Relaxed structures: amorphous SiO2/HfO2 with an oxide layer of 75% Tm and 25% Pa

Each slab has the added oxide between SiO2 below and HfO2 above. Learned potentials melted, quenched and relaxed it. DFT then relaxed only its middle, for up to 12 steps.

A slab (Hf24O110Pa2Si24Tm6), relaxed in r2SCAN:
166
Lattice="10.5 0 0 0 10.5 0 0 0 30" pbc="T T F"
O 2.996 5.014 5.452
O 5.246 6.572 5.793
O 5.366 3.873 5.853
Si 4.455 5.193 6.155
O 0.257 4.085 6.417
O 7.318 8.254 6.388
Si 1.819 4.564 6.52
O 7.016 1.911 6.592
O 10.146 8.079 6.742
Si 5.887 7.631 6.878
O 3.101 0.407 6.974
O 2.465 3.141 7.041
Si 5.922 2.995 7.113
O 4.772 8.794 7.131
O 1.563 6.036 7.184
Si 8.675 8.676 7.226
O 8.685 10.321 7.274
Si 8.118 1.306 7.626
Si 0.922 7.451 7.622
O 2.119 8.527 7.56
Si 3.167 1.871 7.721
O 9.255 2.443 7.737
Si 3.418 9.474 7.707
O 4.248 5.209 7.813
O 4.739 2.2 7.87
Si 10.026 3.853 7.87
O 6.521 4.073 8.204
O 9.201 5.213 8.271
O 6.17 6.789 8.251
Si 5.619 5.339 8.724
O 8.483 7.932 8.651
O 7.323 1.287 9.041
O 0.644 3.569 9.024
O 0.328 7.123 9.116
O 2.486 1.594 9.177
Si 9.276 6.598 9.17
O 3.622 9.763 9.309
Si 1.336 2.452 10.044
O 5.296 5.102 10.29
Si 6.867 1.028 10.542
O 8.786 6.301 10.667
O 5.805 10.325 10.687
O 0.796 1.084 10.804
Si 4.276 9.782 10.791
O 6.067 2.395 10.895
O 8.245 0.743 11.345
O 1.497 3.421 11.392
Si 5.701 3.864 11.383
O 4.198 8.314 11.417
O 3.436 0.475 11.654
O 8.855 8.666 11.81
Si 1.78 0.418 11.948
O 7.033 4.461 12.078
Si 9.118 7.083 12.063
Tm 3.894 6.437 12.212
O 4.389 3.843 12.29
O 1.515 9.431 12.337
Si 8.608 10.126 12.485
O 0.074 6.762 12.595
Si 1.148 3.17 13.002
O 1.705 1.561 13.184
O 8.091 6.579 13.247
Si 6.908 5.499 13.315
O 7.16 10.077 13.254
O 5.486 6.167 13.422
O 9.787 10.477 13.507
O 10.201 3.427 13.624
Tm 3.82 2.293 13.762
Tm 1.089 8.066 13.806
O 2.265 3.864 13.94
O 2.768 6.81 13.942
O 5.992 2.11 14.322
O 7.09 4.517 14.646
O 5.59 8.543 14.873
Pa 6.583 0.049 15.138
Si 6.025 3.43 15.292
O 4.462 3.744 15.292
O 3.92 0.639 15.427
O 8.464 1.78 15.356
Tm 3.06 5.336 15.427
Tm 10.11 0.215 15.603
Pa 9.255 3.627 15.636
O 0.123 8.546 15.646
O 9.274 5.595 15.805
O 8.293 9.615 15.79
Si 5.32 7.82 16.259
Tm 8.883 7.634 16.353
O 0.294 2.218 16.483
O 4.834 6.29 16.527
O 6.646 3.331 16.78
O 1.502 5.256 16.782
Si 3.459 10.402 16.773
O 4.296 8.963 17.002
O 1.885 10.124 16.988
O 6.353 0.438 17.22
O 6.689 7.975 17.167
O 9.776 0.146 18.177
O 4.074 0.608 18.189
O 9.732 4.166 18.209
O 4.447 3.968 18.298
O 9.915 7.495 18.298
O 1.931 7.514 18.381
Hf 0.202 2.198 18.466
Hf 6.031 2.235 18.47
Hf 0.828 5.64 18.51
Hf 5.685 5.602 18.574
Hf 0.835 9.266 18.641
O 8.18 2.167 18.674
Hf 5.821 9.415 18.655
O 4.961 7.454 18.924
O 1.605 3.553 19.02
O 7.592 6.003 19.148
O 1.472 0.857 19.298
O 7.566 8.981 19.515
O 6.567 3.831 19.609
O 6.481 0.676 19.718
Hf 8.499 0.416 19.837
Hf 8.523 3.994 19.85
Hf 3.309 3.997 19.955
Hf 8.764 7.431 19.962
Hf 3.241 7.46 19.952
Hf 3.224 0.433 20.065
O 2.164 5.729 20.085
O 2.131 9.168 20.201
O 4.278 2.2 20.4
O 9.754 2.222 20.445
O 4.65 5.59 20.417
O 9.84 5.666 20.431
O 9.921 9.217 20.409
O 4.603 9.363 20.398
O 3.375 0.468 22.096
O 8.626 0.468 22.085
O 3.376 3.947 22.094
O 8.627 3.946 22.086
O 3.388 7.457 22.091
O 8.639 7.457 22.081
O 0.656 0.459 22.291
O 5.904 0.459 22.29
O 0.656 3.952 22.292
O 5.905 3.952 22.29
O 0.667 7.455 22.282
O 5.915 7.456 22.278
Hf 4.788 2.206 22.581
Hf 10.039 2.205 22.575
Hf 4.8 5.705 22.572
Hf 10.052 5.703 22.568
Hf 4.799 9.206 22.574
Hf 10.052 9.206 22.566
Hf 2.13 0.456 23.682
Hf 7.383 0.457 23.674
Hf 2.131 3.952 23.681
Hf 7.383 3.952 23.674
Hf 2.138 7.454 23.675
Hf 7.389 7.455 23.666
O 3.434 5.704 24.045
O 8.684 5.704 24.037
O 3.433 9.208 24.046
O 8.685 9.208 24.035
O 0.982 2.205 24.104
O 3.426 2.208 24.063
O 6.235 2.206 24.103
O 8.676 2.206 24.054
O 0.993 5.708 24.099
O 6.244 5.71 24.095
O 0.992 9.202 24.098
O 6.245 9.203 24.096

A slab (Hf24O110Pa2Si24Tm6), relaxed in r2SCAN:
166
Lattice="10.5 0 0 0 10.5 0 0 0 29" pbc="T T F"
O 10.183 8.895 5.019
O 0.717 1.18 5.242
O 9.416 6.224 5.29
O 10.373 3.712 5.368
O 7.665 4.291 5.639
O 4.187 0.811 5.737
Si 0.645 10.102 5.714
O 5.076 3.48 5.782
Si 9.2 7.764 5.785
O 7.568 8.087 5.838
O 2.51 2.918 5.919
Si 9.216 4.729 5.944
O 2.205 9.547 5.87
Si 0.905 2.618 6.045
O 4.89 8.663 6.192
Si 3.995 2.358 6.311
O 5.842 6.102 6.349
Si 6.223 4.49 6.387
Si 3.746 9.859 6.41
Si 6.169 7.696 6.647
O 10.27 10.38 7.047
O 9.73 7.758 7.32
O 9.373 4.705 7.574
O 0.59 2.769 7.665
O 4.166 2.169 7.931
O 6.368 3.982 7.915
O 3.679 10.112 8.03
Si 9.988 9.17 8.061
O 6.127 0.39 8.212
O 6.428 7.874 8.271
Si 10.389 3.931 8.586
Si 4.596 0.791 8.693
O 0.977 9.071 8.681
O 8.571 9.499 8.738
Si 7.224 10.241 9.29
O 0.923 4.827 9.449
Si 6.329 4.536 9.484
O 9.548 3.082 9.686
Si 7.207 7.595 9.692
O 6.999 5.988 9.773
O 7.752 1.033 10.049
O 4.824 4.751 10.042
O 1.589 0.57 10.086
Si 1.573 9.443 10.132
O 4.175 1.124 10.241
O 8.737 7.58 10.344
O 6.661 9.065 10.28
O 7.112 3.476 10.446
Si 8.342 2.438 10.523
O 3.039 8.939 10.546
Si 2.71 1.385 10.939
O 2.169 2.963 10.941
Si 1.575 4.506 10.907
O 0.519 8.845 11.217
O 2.717 5.553 11.265
Si 4.35 5.588 11.381
O 4.742 7.182 11.353
Si 9.547 8.25 11.58
O 9.035 1.929 11.945
Si 3.951 8.534 11.861
O 0.498 4.452 12.141
O 8.758 9.597 12.069
O 4.963 9.644 12.395
O 2.423 1.002 12.472
O 4.957 5 12.72
O 9.759 7.128 12.71
Si 8.893 0.509 12.83
Tm 0.945 2.505 13.037
O 2.841 8.217 13.05
O 7.929 4.9 13.282
O 10.345 0.594 13.628
Pa 9.696 5.355 13.948
O 7.763 0.622 13.957
Tm 6.169 5.827 14.197
Tm 5.662 10.204 14.264
O 2.546 3.41 14.352
Pa 1.722 9.47 14.354
O 10.059 3.277 14.538
O 3.468 0.055 14.641
O 5.584 7.954 14.651
O 5.389 1.821 15.12
O 0.006 8.367 15.13
Si 2.627 4.737 15.303
O 3.878 5.809 15.337
O 8.285 6.562 15.28
O 1.178 5.451 15.509
Tm 9.386 1.345 15.584
Tm 3.309 1.824 15.79
O 5.999 4.375 15.794
O 1.214 0.619 16.041
O 2.478 8.465 15.995
Si 6.284 2.781 16.07
Hf 4.352 7.814 16.159
O 7.788 2.413 16.334
Hf 9.115 7.939 16.369
O 8.505 9.895 16.406
O 4.978 9.711 16.668
O 2.898 3.975 16.785
O 5.671 6.81 17.388
O 5.4 2.767 17.485
Hf 4.779 4.904 17.515
O 10.041 6.627 17.706
Tm 1.291 5.365 17.833
O 3.022 1.286 17.942
O 9.889 1.269 17.875
O 3.16 6.431 17.917
Hf 1.229 0.08 18.044
Hf 8.282 10.338 18.378
Hf 4.681 10.357 18.509
O 6.533 0.755 18.572
O 7.95 8.325 18.596
O 10.314 9.233 18.601
O 6.354 4.872 18.806
O 2.694 9.349 18.781
O 1.051 3.588 19.115
O 4.149 3.86 19.304
Hf 6.457 6.9 19.323
Hf 6.21 2.848 19.429
O 5.063 8.628 19.381
O 8.148 3.243 19.482
Hf 9.825 7.484 19.52
Hf 9.857 2.391 19.598
Hf 2.814 2.504 19.61
Hf 3.185 7.571 19.592
O 1.188 1.058 19.946
O 1.224 6.618 19.866
O 8.648 0.748 20.129
O 4.571 1.305 20.064
O 4.668 6.313 20.143
O 8.289 6.32 20.1
O 2.972 2.286 21.692
O 6.471 2.283 21.692
O 9.978 2.288 21.693
O 2.97 7.535 21.69
O 6.475 7.532 21.688
O 9.982 7.537 21.691
O 2.968 5.008 21.888
O 6.471 5.005 21.885
O 9.972 5.008 21.885
O 2.973 10.258 21.891
O 6.472 10.255 21.886
O 9.974 10.258 21.89
Hf 1.223 0.873 22.178
Hf 4.721 0.872 22.177
Hf 8.221 0.87 22.177
Hf 1.221 6.125 22.174
Hf 4.719 6.12 22.17
Hf 8.22 6.12 22.172
Hf 2.968 3.535 23.277
Hf 6.468 3.534 23.277
Hf 9.971 3.537 23.277
Hf 2.972 8.784 23.277
Hf 6.472 8.782 23.275
Hf 9.975 8.786 23.279
O 1.222 2.243 23.65
O 4.72 2.238 23.65
O 8.217 2.239 23.648
O 4.723 7.487 23.644
O 8.223 7.489 23.644
O 1.218 4.685 23.703
O 4.72 4.68 23.698
O 8.22 4.681 23.699
O 1.222 7.491 23.651
O 1.224 9.934 23.707
O 4.724 9.928 23.702
O 8.22 9.93 23.703

A slab (Hf24O110Pa2Si24Tm6), relaxed in r2SCAN:
166
Lattice="10.5 0 0 0 10.5 0 0 0 29" pbc="T T F"
O 1.71 0.561 5.084
O 2.025 3.406 5.211
O 8.828 3.955 5.522
O 2.77 6.049 5.473
O 9.518 6.581 5.463
O 4.935 7.755 5.587
O 2.35 8.626 5.591
O 10.242 9.147 5.557
Si 1.447 2 5.804
O 10.325 1.927 5.927
Si 1.227 9.735 5.927
O 7.623 1.511 6.032
Si 3.375 7.465 6.042
O 7.717 8.217 6.138
Si 2.111 4.739 6.187
Si 9.323 7.994 6.246
Si 8.882 2.516 6.299
Si 9.522 5.212 6.306
Si 6.15 8.318 6.558
O 0.576 4.932 6.686
O 5.924 9.937 6.65
Si 6.875 0.625 7.198
O 2.175 1.933 7.262
O 3.033 4.495 7.483
O 1.116 10.161 7.516
O 8.635 5.38 7.674
O 3.365 7.484 7.667
O 9.944 7.774 7.752
O 8.842 2.826 7.897
O 5.944 7.46 7.938
O 8.086 10.448 8.043
O 5.98 1.523 8.191
Si 1.67 0.915 8.414
Si 8.258 4.146 8.649
Si 4.543 7.228 8.757
O 6.67 3.954 8.872
Si 3.565 4.392 8.979
O 4.455 3.143 9.325
Si 9.726 8.272 9.296
O 2.958 0.524 9.362
O 4.333 5.752 9.367
O 0.767 1.817 9.454
Si 6.024 2.447 9.496
Si 8.175 0.225 9.66
O 9.626 9.868 9.741
O 2.189 4.163 9.882
O 9.225 4.364 9.918
O 8.474 7.331 9.908
O 7.677 1.729 10.013
O 4.417 8.177 10.08
Si 1.508 2.847 10.457
O 0.212 7.695 10.531
O 7.277 9.778 10.647
Si 3.748 0.924 10.745
O 5.253 1.499 10.736
Si 9.351 7.126 11.289
O 2.564 2.009 11.469
Si 9.464 4.179 11.464
O 0.443 3.378 11.611
Si 4.342 8.567 11.662
O 3.788 10.118 11.71
O 9.638 5.711 12.05
Si 7.311 9.102 12.092
O 8.379 3.397 12.277
O 5.859 8.432 12.311
O 8.542 8.042 12.368
O 3.446 7.714 12.693
O 7.558 10.195 13.268
Tm 1.555 2.882 13.5
O 5.781 4.01 13.801
Tm 7.791 3.9 14.136
O 10.23 3.74 14.386
O 3.205 3.653 14.516
Si 8.082 0.137 14.698
Tm 3.241 7.397 14.707
O 9.661 0.436 14.873
O 7.523 1.74 14.897
Si 4.666 4.286 14.873
O 8.176 6.088 15.067
O 1.447 1.639 15.173
O 1.195 6.787 15.158
O 4.645 5.86 15.268
Pa 10.166 5.622 15.706
O 4.69 8.393 15.85
O 7.563 9.695 15.932
Tm 6.402 7.169 16.023
O 4.825 0.782 16.138
Pa 10.048 2.09 16.214
Tm 3.175 2.041 16.33
O 5.014 3.471 16.3
O 8.536 3.872 16.411
Hf 6.446 1.753 16.617
O 1.008 4.138 16.584
O 8.416 1.238 17.378
Tm 4.598 9.505 17.672
O 0.335 0.987 17.907
O 6.63 8.285 17.852
O 2.681 8.38 17.946
O 6.423 5.707 17.977
O 9.812 5.954 17.968
O 2.934 0.506 18.053
O 9.95 8.838 18.08
O 6.277 0.423 18.232
O 3.057 3.136 18.165
O 6.518 3.106 18.204
Hf 8.081 9.706 18.171
O 3.065 5.63 18.268
O 10.016 3.375 18.427
Hf 8.221 4.347 18.513
Hf 4.759 4.405 18.509
Hf 1.27 9.684 18.52
Hf 1.376 4.343 18.609
Hf 2.958 7.138 19.622
Hf 6.439 7.092 19.623
O 4.71 8.149 19.585
Hf 10.009 1.82 19.736
Hf 9.898 7.191 19.655
Hf 3.084 1.693 19.752
Hf 6.465 1.722 19.807
O 8.157 8.242 19.805
O 4.768 2.971 19.944
O 8.337 0.385 19.991
O 1.341 2.889 20.02
O 8.208 2.933 20.013
O 1.171 8.212 19.96
O 4.857 5.639 20.139
O 1.136 5.705 20.093
O 8.229 5.69 20.081
O 1.255 0.366 20.188
O 4.711 0.472 20.239
O 2.988 1.558 21.819
O 6.489 1.565 21.824
O 9.982 1.562 21.813
O 2.997 6.806 21.814
O 6.504 6.813 21.818
O 9.987 6.808 21.809
O 2.993 4.279 22.015
O 6.492 4.285 22.021
O 9.992 4.279 22.011
O 2.995 9.531 22.006
O 6.494 9.535 22.014
O 9.99 9.534 22.003
Hf 1.241 0.146 22.292
Hf 4.744 0.149 22.305
Hf 8.241 0.153 22.298
Hf 1.242 5.392 22.296
Hf 4.744 5.397 22.303
Hf 8.246 5.401 22.3
Hf 2.989 2.808 23.407
Hf 6.49 2.815 23.411
Hf 9.989 2.809 23.403
Hf 2.995 8.06 23.397
Hf 6.498 8.062 23.403
Hf 9.993 8.061 23.393
O 1.234 1.512 23.768
O 4.736 1.515 23.78
O 8.242 1.52 23.776
O 1.24 3.955 23.83
O 4.737 3.958 23.835
O 8.243 3.963 23.832
O 1.243 6.764 23.762
O 4.748 6.765 23.773
O 8.253 6.769 23.775
O 1.244 9.206 23.817
O 4.744 9.206 23.827
O 8.246 9.213 23.825

A slab (Hf24O110Pa2Si24Tm6), relaxed in r2SCAN:
166
Lattice="10.5 0 0 0 10.5 0 0 0 29" pbc="T T F"
O 8.546 9.016 5.111
O 9.991 1.163 5.308
O 8.214 6.169 5.341
O 1.482 3.083 5.737
O 9.409 3.753 5.754
O 6.736 4.058 5.937
Si 7.879 7.685 5.875
Si 9.007 10.452 5.863
O 2.165 5.665 6.02
O 6.249 7.796 6.03
O 7.59 0.715 6.08
Si 10.462 2.546 6.097
Si 8.198 4.75 6.184
O 3.49 7.952 6.324
O 4.088 3.887 6.357
Si 2.477 4.132 6.505
O 5.176 10.099 6.546
Si 4.969 8.501 6.768
Si 2.273 7.023 6.918
Si 5.566 3.624 6.986
O 0.841 7.789 6.968
Si 6.334 0.602 7.098
O 9.816 9.944 7.188
O 5.664 2.043 7.298
O 8.616 7.689 7.313
O 10.492 2.224 7.68
Si 10.016 8.405 7.689
O 8.33 4.993 7.801
O 2.137 4.033 8.09
O 5.89 4.426 8.384
O 2.608 6.528 8.443
O 4.992 8.235 8.357
O 6.987 0.029 8.463
Si 7.31 4.896 9.065
Si 0.036 1.817 9.24
Si 2.337 5.152 9.295
O 10.297 8.271 9.268
O 1.457 1.069 9.371
O 9.242 0.906 9.513
O 3.462 10.042 9.544
O 3.997 2.084 9.639
Si 4.637 9.051 9.633
Si 7.853 0.199 9.883
O 7.741 3.641 9.924
Si 2.895 1.059 10.11
O 0.913 5.318 10.107
O 6.828 6.057 10.119
Tm 5.908 2.65 10.295
O 10.476 2.951 10.394
O 3.423 4.844 10.408
O 8.194 9.222 10.415
Si 9.685 8.664 10.73
O 6.911 0.955 10.911
O 5.443 8.662 10.899
Si 0.427 4.246 11.222
O 0.119 9.686 11.509
Si 6.313 5.587 11.613
O 2.73 0.967 11.692
O 9.473 7.379 11.682
O 5.715 4.105 11.816
O 9.815 4.931 12.226
O 5.008 6.441 12.166
Si 4.855 8.062 12.316
O 1.509 3.888 12.383
Tm 3.595 4.386 12.509
O 3.334 8.397 12.451
Tm 1.82 9.861 12.633
O 7.442 5.963 12.673
Si 9.019 6.27 12.727
O 5.896 8.634 13.422
O 9.526 2.896 13.964
O 4.262 2.902 14.107
Pa 8.895 1.085 14.285
O 9.314 6.492 14.302
O 1.221 8.236 14.321
O 8.44 9.625 14.346
O 0.731 0.254 14.361
O 6.797 1.786 14.37
Tm 0.495 4.407 14.36
O 2.729 5.236 14.369
O 4.692 0.235 14.524
Si 5.249 1.77 14.76
Si 5.333 9.281 14.802
O 4.153 8.279 15.237
Si 0.837 9.473 15.312
O 1.341 2.947 15.73
Pa 2.603 7.011 15.683
Tm 8.446 7.957 15.705
Tm 3.364 3.733 16.044
O 6.408 9.148 16.015
O 0.887 5.788 16.135
O 10.051 9.237 16.302
O 9.4 1.432 16.37
O 4.982 2.065 16.365
O 1.969 9.262 16.465
O 4.185 5.825 16.611
Hf 0.277 2.319 17.375
O 9.681 4.059 17.724
O 7.154 7.301 17.73
O 9.8 7.318 17.915
O 7.024 0.517 18.023
O 4.445 3.841 18.027
O 1.829 3.952 17.984
O 1.876 7.262 17.997
O 1.221 0.573 18.149
O 6.882 3.925 18.056
Hf 0.635 9.002 18.105
Hf 5.925 9.217 18.057
Hf 0.444 5.573 18.197
Hf 5.669 2.156 18.309
Hf 5.562 5.648 18.253
O 4.403 10.46 18.403
O 4.69 7.693 18.561
O 9.462 2.073 19.244
Hf 8.378 3.878 19.394
Hf 8.349 7.343 19.425
O 9.517 9.365 19.355
Hf 2.784 0.583 19.499
Hf 8.318 0.493 19.551
Hf 3.048 3.836 19.558
Hf 3.072 7.232 19.606
O 4.2 2.097 19.705
O 9.471 5.611 19.72
O 4.235 5.563 19.785
O 6.94 5.782 19.921
O 1.977 9.125 19.87
O 6.953 9.099 19.884
O 6.984 2.194 20.014
O 1.691 5.655 19.978
O 1.73 2.249 20.066
O 2.884 0.423 21.632
O 8.136 0.425 21.641
O 2.883 3.927 21.634
O 8.133 3.928 21.641
O 2.885 7.425 21.632
O 8.136 7.424 21.639
O 0.357 0.43 21.832
O 5.609 0.432 21.831
O 0.355 3.929 21.829
O 5.608 3.931 21.832
O 0.358 7.429 21.831
O 5.609 7.431 21.834
Hf 1.471 2.181 22.116
Hf 6.723 2.181 22.123
Hf 1.472 5.679 22.117
Hf 6.723 5.68 22.125
Hf 1.473 9.179 22.117
Hf 6.724 9.181 22.125
Hf 4.136 0.429 23.217
Hf 9.389 0.429 23.224
Hf 4.136 3.929 23.218
Hf 9.389 3.929 23.223
Hf 4.136 7.429 23.219
Hf 9.388 7.429 23.223
O 0.034 2.18 23.645
O 2.841 2.178 23.587
O 5.282 2.18 23.645
O 8.093 2.181 23.596
O 0.036 5.678 23.643
O 2.843 5.681 23.588
O 5.283 5.679 23.646
O 8.094 5.681 23.599
O 0.035 9.181 23.644
O 2.843 9.177 23.59
O 5.283 9.182 23.645
O 8.095 9.177 23.598

A slab (Hf24O110Pa2Si24Tm6), relaxed in r2SCAN:
166
Lattice="10.5 0 0 0 10.5 0 0 0 30" pbc="T T F"
O 1.194 2.421 5.463
O 9.444 0.815 5.823
O 1.853 4.984 5.846
O 3.773 2.955 5.888
O 1.628 7.661 5.941
O 5.391 8.342 6.097
O 7.312 9.922 6.122
O 5.031 0.62 6.237
Si 2.246 3.444 6.181
O 3.962 6.274 6.167
O 1.341 10.381 6.242
Si 0.433 1.247 6.285
O 9.752 8.802 6.411
Si 2.404 6.354 6.536
O 6.418 5.698 6.668
Si 0.856 8.887 6.679
Si 5.823 9.786 6.711
Si 8.786 10.09 6.674
Si 4.861 2.137 6.795
O 6.269 3.005 6.807
Si 5.295 6.881 6.811
Si 6.443 4.4 7.66
O 0.125 1.775 7.788
O 2.088 3.343 7.78
O 2.34 6.485 8.165
O 4.353 1.982 8.347
O 1.108 8.76 8.277
O 5.719 9.681 8.339
O 8.699 10.322 8.29
O 5.27 7.155 8.413
O 5.158 4.375 8.656
O 7.704 4.504 8.691
Si 0.986 2.712 8.768
Si 1.553 7.498 9.178
Si 5.941 8.342 9.268
O 0.121 3.906 9.416
Si 4.322 3.172 9.475
O 0.215 6.618 9.552
O 7.499 8.628 9.805
Si 8.251 10.105 9.783
O 7.16 0.8 9.991
O 1.053 1.658 10.06
O 2.99 3.603 10.232
Si 7.709 4.624 10.323
Si 0.056 5.229 10.32
O 2.264 7.977 10.499
O 5.141 2.445 10.724
O 6.685 5.779 10.749
O 5.21 8.066 10.677
O 9.548 10.347 10.757
O 9.072 5.168 11.002
Si 6.586 1.844 11.053
O 7.492 3.217 11.098
Si 0.167 0.98 11.237
O 4.126 5.863 11.403
Si 5.525 6.595 11.443
O 0.913 5.132 11.68
O 9.799 2.062 12.13
O 1.246 0.304 12.25
Tm 2.794 4.468 12.227
Tm 3.417 7.998 12.178
O 6.734 1.108 12.488
O 3.933 10.109 12.645
O 5.637 7.217 12.903
Si 2.479 0.049 13.267
Tm 10.081 4.69 13.453
Hf 8.422 1.809 13.557
O 2.724 6.425 13.581
O 1.505 3.718 13.859
O 2.115 9.118 14.001
O 2.97 1.358 14.096
O 7.767 5.287 14.107
Tm 5.168 0.689 14.181
O 8.945 0.136 14.415
O 6.583 2.7 14.375
O 0.221 6.341 14.63
O 6.593 9.45 14.648
O 9.197 3.151 14.759
Tm 6.423 7.154 14.797
Si 6.861 4.216 14.948
O 5.409 5.078 14.985
Hf 2.213 7.437 15.115
O 8.646 7.976 15.076
Si 8.087 9.534 15.204
Hf 1.837 2.638 15.479
O 4.354 8.041 15.649
O 0.883 0.82 15.767
Si 9.844 7.042 15.811
O 4.535 0.124 16.106
O 3.488 3.334 16.326
O 0.533 8.03 16.376
O 0.529 3.636 16.534
O 7.23 4.138 16.54
Hf 4.283 5.032 16.641
O 9.137 6.024 16.824
O 2.753 6.299 16.772
Si 4.482 9.21 16.84
O 8.2 9.869 16.782
Hf 9.17 3.706 17.041
O 6.462 6.89 16.999
Pa 10.409 0.203 17.405
O 8.894 1.762 17.587
O 3.28 8.847 17.902
O 5.712 9.297 18.032
O 1.23 1.52 18.305
Hf 7.149 0.247 18.437
O 6.082 1.848 18.394
O 5.162 5.019 18.407
Hf 1.913 7.29 18.513
O 0.959 5.58 18.564
Pa 7.293 6.126 18.608
O 0.708 8.959 18.659
O 8.795 4.484 18.977
O 8.907 10.184 19.276
O 8.869 7.137 19.692
O 3.402 6.939 19.826
Tm 4.502 9.05 19.938
O 3.554 0.603 20.002
O 3.472 3.322 20.004
Hf 1.872 1.793 20.106
Hf 5.101 1.987 20.084
Hf 10.332 5.293 20.077
Hf 10.028 8.847 20.232
Hf 4.41 5.172 20.257
O 6.039 6.808 20.335
O 6.182 0.105 20.41
O 0.836 3.595 20.625
O 0.802 7.161 20.61
O 0.856 0.104 20.7
O 5.978 3.758 20.667
O 4.848 1.866 22.264
O 10.098 1.867 22.262
O 4.847 5.369 22.262
O 10.097 5.369 22.261
O 4.846 8.866 22.261
O 10.097 8.869 22.26
O 2.126 1.86 22.458
O 7.375 1.861 22.459
O 2.125 5.359 22.458
O 7.376 5.359 22.46
O 2.125 8.86 22.458
O 7.375 8.86 22.457
Hf 1.012 0.11 22.747
Hf 6.262 0.109 22.746
Hf 1.013 3.61 22.746
Hf 6.263 3.611 22.747
Hf 1.013 7.11 22.744
Hf 6.263 7.11 22.746
Hf 3.598 1.859 23.848
Hf 8.849 1.861 23.848
Hf 3.598 5.359 23.847
Hf 8.849 5.36 23.846
Hf 3.598 8.858 23.846
Hf 8.848 8.86 23.847
O 4.894 0.112 24.218
O 10.144 0.115 24.22
O 4.893 3.614 24.219
O 10.144 3.615 24.216
O 4.893 7.115 24.219
O 10.144 7.115 24.217
O 2.453 0.109 24.272
O 7.703 0.11 24.271
O 2.452 3.609 24.273
O 7.703 3.61 24.275
O 2.453 7.109 24.27
O 7.704 7.11 24.272
